Relaxed surfaces of NiSb2Y2 (I-42d)

Miller indices refer to the conventional cell with roughly a = 6.2 Å, c = 12.5 Å. A slab's termination, or an adsorbate's site, needn't be the most stable one. Unless it was free, the lattice is the bulk crystal's, which may come from another functional.

A (001) slab (12 Ni, 24 Sb and 24 Y atoms), relaxed in r2SCAN+rVV10 with the first 38 atoms held:
60
Lattice="8.8628 0 0 0 8.8628 0 0 0 34.0032" pbc="T T F"
Sb 6.535 0.112 12.326
Y 0.13 2.086 12.326
Y 4.302 2.345 12.326
Sb 6.759 4.319 12.326
Sb 2.104 4.543 12.326
Y 4.561 6.517 12.326
Y 8.733 6.777 12.326
Sb 2.328 8.751 12.326
Ni 6.647 2.216 13.884
Ni 2.216 6.647 13.884
Y 2.345 0.13 15.443
Sb 8.751 2.104 15.443
Sb 4.543 2.328 15.443
Y 2.086 4.302 15.443
Y 6.777 4.561 15.443
Sb 4.319 6.535 15.443
Sb 0.112 6.759 15.443
Y 6.517 8.733 15.443
Ni 0 0 17.002
Ni 4.431 4.431 17.002
Sb 2.104 0.112 18.56
Y 4.561 2.086 18.56
Y 8.733 2.345 18.56
Sb 2.328 4.319 18.56
Sb 6.535 4.543 18.56
Y 0.13 6.517 18.56
Y 4.302 6.777 18.56
Sb 6.759 8.751 18.56
Ni 2.216 2.216 20.119
Ni 6.647 6.647 20.119
Y 6.777 0.13 21.677
Sb 4.319 2.104 21.677
Sb 0.112 2.328 21.677
Y 6.517 4.302 21.677
Y 2.345 4.561 21.677
Sb 8.751 6.535 21.677
Sb 4.543 6.759 21.677
Y 2.086 8.733 21.677
Ni 6.647 6.647 8.083
Sb 4.384 2.101 9.149
Sb 0.047 2.33 9.149
Sb 0.024 6.539 9.114
Sb 4.407 6.755 9.114
Y 2.104 0.01 9.269
Y 6.771 0.113 9.308
Y 6.523 4.319 9.308
Y 2.328 4.421 9.269
Ni 0.016 4.455 10.781
Ni 4.416 8.839 10.781
Ni 8.839 4.447 23.223
Ni 4.455 8.847 23.223
Y 0.113 2.092 24.695
Y 4.318 2.34 24.695
Y 4.421 6.535 24.734
Y 0.01 6.759 24.734
Sb 2.101 4.479 24.854
Sb 6.755 4.456 24.889
Sb 2.33 8.815 24.854
Sb 6.539 8.839 24.889
Ni 6.647 2.216 25.919

A (001) slab (6 Ni, 12 Sb and 12 Y atoms), relaxed in r2SCAN+rVV10 with the first 15 atoms held:
30
Lattice="6.2669 0 0 0 6.2669 0 0 0 32.4446" pbc="T T F"
Sb 1.725 1.567 12.326
Y 4.884 1.567 12.326
Y 1.383 4.7 12.326
Sb 4.542 4.7 12.326
Ni 3.133 0 13.884
Sb 4.7 1.408 15.443
Y 1.567 1.75 15.443
Y 4.7 4.517 15.443
Sb 1.567 4.859 15.443
Ni 0 0 17.002
Sb 1.408 1.567 18.56
Y 4.517 1.567 18.56
Y 1.75 4.7 18.56
Sb 4.859 4.7 18.56
Ni 0 3.133 20.119
Ni 0 3.133 8.027
Sb 4.607 1.659 9.103
Sb 1.66 4.608 9.103
Y 1.519 1.416 9.299
Y 4.748 4.851 9.299
Ni 3.133 3.133 10.776
Y 1.55 1.393 21.697
Sb 4.683 1.714 21.653
Sb 1.584 4.553 21.653
Y 4.717 4.874 21.697
Ni 3.133 3.133 23.212
Y 4.79 1.516 24.707
Y 1.477 4.751 24.707
Sb 1.647 1.618 24.852
Sb 4.62 4.649 24.852

A (100) slab (8 Ni, 16 Sb and 16 Y atoms), relaxed in r2SCAN+rVV10:
40
Lattice="6.2669 0 0 0 12.4688 0 0 0 27.8339" pbc="T T F"
Ni 3.147 3.087 8.08
Sb 1.505 1.485 8.929
Sb 4.606 4.753 9.129
Y 4.688 7.833 9.131
Sb 4.818 10.894 9.184
Y 1.412 4.655 9.338
Sb 1.561 7.791 9.294
Y 1.695 10.906 9.306
Y 4.715 1.513 9.454
Ni 3.144 6.246 10.793
Ni 0.013 9.335 10.813
Y 1.575 1.56 12.134
Sb 4.708 7.783 12.228
Y 4.888 4.668 12.323
Y 4.507 10.901 12.331
Sb 1.736 4.678 12.381
Sb 1.407 10.914 12.372
Sb 4.698 1.556 12.518
Y 1.576 7.797 12.509
Ni 0.003 0.011 13.911
Ni 3.137 3.106 13.923
Sb 1.565 1.561 15.316
Y 4.709 7.789 15.325
Y 1.374 4.685 15.503
Sb 4.54 4.672 15.462
Y 1.755 10.918 15.511
Sb 4.869 10.908 15.453
Sb 1.575 7.803 15.606
Y 4.708 1.557 15.7
Ni 3.146 6.251 17.021
Ni 0.01 9.34 17.041
Y 1.582 1.604 18.38
Y 4.829 4.68 18.527
Sb 4.694 7.795 18.54
Y 4.545 10.931 18.496
Sb 1.684 4.692 18.65
Y 1.554 7.753 18.703
Sb 1.472 10.833 18.705
Sb 4.639 1.632 18.905
Ni 0.014 0.031 19.754

A (101) slab (6 Ni, 12 Sb and 12 Y atoms), relaxed in r2SCAN+rVV10 with the first 13 atoms held:
30
Lattice="6.2669 0 0 -3.1335 6.9776 0 0 0 30.8623" pbc="T T F"
Y 1.383 3.474 12.013
Sb 4.542 3.474 12.013
Y -1.567 6.342 13.249
Sb 1.567 6.188 13.555
Ni 3.133 4.163 14.113
Sb 1.725 2.067 14.813
Y 4.884 2.067 14.813
Ni 0 6.948 15.513
Sb -1.567 4.923 16.072
Y 1.567 4.77 16.377
Y 1.383 0.66 17.613
Sb 4.542 0.66 17.613
Y -1.567 3.527 18.849
Sb 4.599 1.998 7.825
Y 1.457 2.225 7.832
Ni 6.168 0.077 8.701
Sb 1.713 4.904 9.112
Y -1.419 4.801 9.242
Ni 3.092 2.78 9.931
Sb 1.595 0.708 10.471
Y 4.693 0.621 10.773
Sb 1.578 3.386 19.117
Ni 3.145 1.36 19.724
Sb -1.398 6.265 20.443
Y 1.768 6.23 20.481
Ni -0.01 4.133 21.06
Sb 4.732 2.068 21.704
Y 1.586 2.072 21.907
Y -1.735 4.703 23.038
Sb 1.368 4.813 23.284

A (105) slab (20 Ni, 40 Sb and 40 Y atoms), relaxed in r2SCAN+rVV10:
100
Lattice="6.2669 0 0 0 33.7244 0 0 0 26.8853" pbc="T T F"
Sb 4.762 8.484 7.59
Y 1.592 8.277 7.903
Sb 4.715 32.476 8.077
Sb 1.513 15.484 8.161
Y 1.557 32.156 8.403
Y 4.626 15.157 8.518
Sb 4.481 22.21 8.664
Sb 1.543 5.437 8.807
Ni 6.164 10.349 8.761
Ni 3.172 27.524 8.824
Y 4.673 5.623 8.876
Y 1.376 22.112 8.874
Ni 6.226 0.529 9.265
Ni 3.011 17.244 9.337
Sb 1.492 29.273 9.26
Y 4.68 29.631 9.385
Sb 4.632 12.326 9.461
Y 1.496 12.69 9.514
Sb 4.89 2.649 9.785
Sb 1.659 19.331 9.85
Y 1.766 2.63 10.013
Y 4.795 19.413 9.991
Sb 4.882 26.536 10.291
Y 4.673 9.371 10.649
Sb 1.562 9.733 10.564
Y 1.684 26.382 10.636
Ni 3.068 21.388 10.808
Ni 0.04 4.619 10.862
Sb 1.466 33.45 11.143
Y 4.548 33.418 11.096
Y 1.348 16.45 11.209
Sb 4.53 16.518 11.234
Y 4.738 23.643 11.404
Ni 0.043 28.511 11.359
Ni 3.111 11.586 11.516
Y 1.632 6.795 11.648
Sb 1.6 23.377 11.651
Sb 4.771 6.504 11.824
Y 1.787 30.505 12.22
Sb 4.896 30.508 12.301
Y 4.868 13.595 12.369
Sb 1.711 13.599 12.459
Sb 1.608 3.864 12.824
Sb 4.674 20.736 12.776
Y 4.736 3.535 12.868
Y 1.52 20.392 12.859
Ni 0.054 32.536 13.139
Ni 3.136 15.617 13.283
Y 4.541 27.558 13.31
Sb 1.438 27.613 13.398
Sb 4.572 10.661 13.487
Y 1.408 10.716 13.576
Ni 0.002 22.657 13.602
Ni 3.188 5.738 13.746
Y 1.602 1.014 14.017
Y 4.653 17.882 14.027
Sb 4.741 0.686 14.061
Sb 1.541 17.539 14.109
Sb 4.844 24.675 14.426
Y 1.735 24.68 14.516
Sb 1.762 7.767 14.585
Y 4.92 7.769 14.665
Sb 1.637 31.77 15.062
Sb 4.733 14.897 15.234
Y 4.766 31.479 15.238
Ni 6.244 26.688 15.37
Ni 3.176 9.763 15.526
Y 1.605 14.631 15.481
Sb 4.6 4.824 15.743
Sb 1.396 21.756 15.651
Y 4.481 21.824 15.677
Y 1.415 4.856 15.79
Ni 3.174 33.655 16.023
Ni 6.202 16.886 16.077
Y 4.818 11.892 16.249
Y 1.539 28.903 16.236
Sb 4.696 28.541 16.321
Sb 1.748 11.738 16.595
Y 4.899 1.92 16.873
Y 1.662 18.861 16.895
Sb 4.793 18.943 17.035
Sb 1.757 1.901 17.1
Y 4.629 25.584 17.371
Sb 1.499 25.948 17.424
Y 1.547 8.643 17.5
Ni 6.144 21.03 17.548
Ni 3.093 4.021 17.62
Sb 4.626 9.001 17.626
Y 4.509 16.162 18.011
Y 1.54 32.652 18.01
Ni 0.038 10.75 18.061
Ni 3.03 27.925 18.124
Sb 4.676 32.837 18.079
Sb 1.347 16.065 18.222
Y 1.492 23.118 18.367
Y 4.69 6.119 18.482
Sb 4.647 22.79 18.724
Sb 1.582 5.798 18.808
Y 4.725 29.997 18.982
Sb 1.629 29.79 19.295
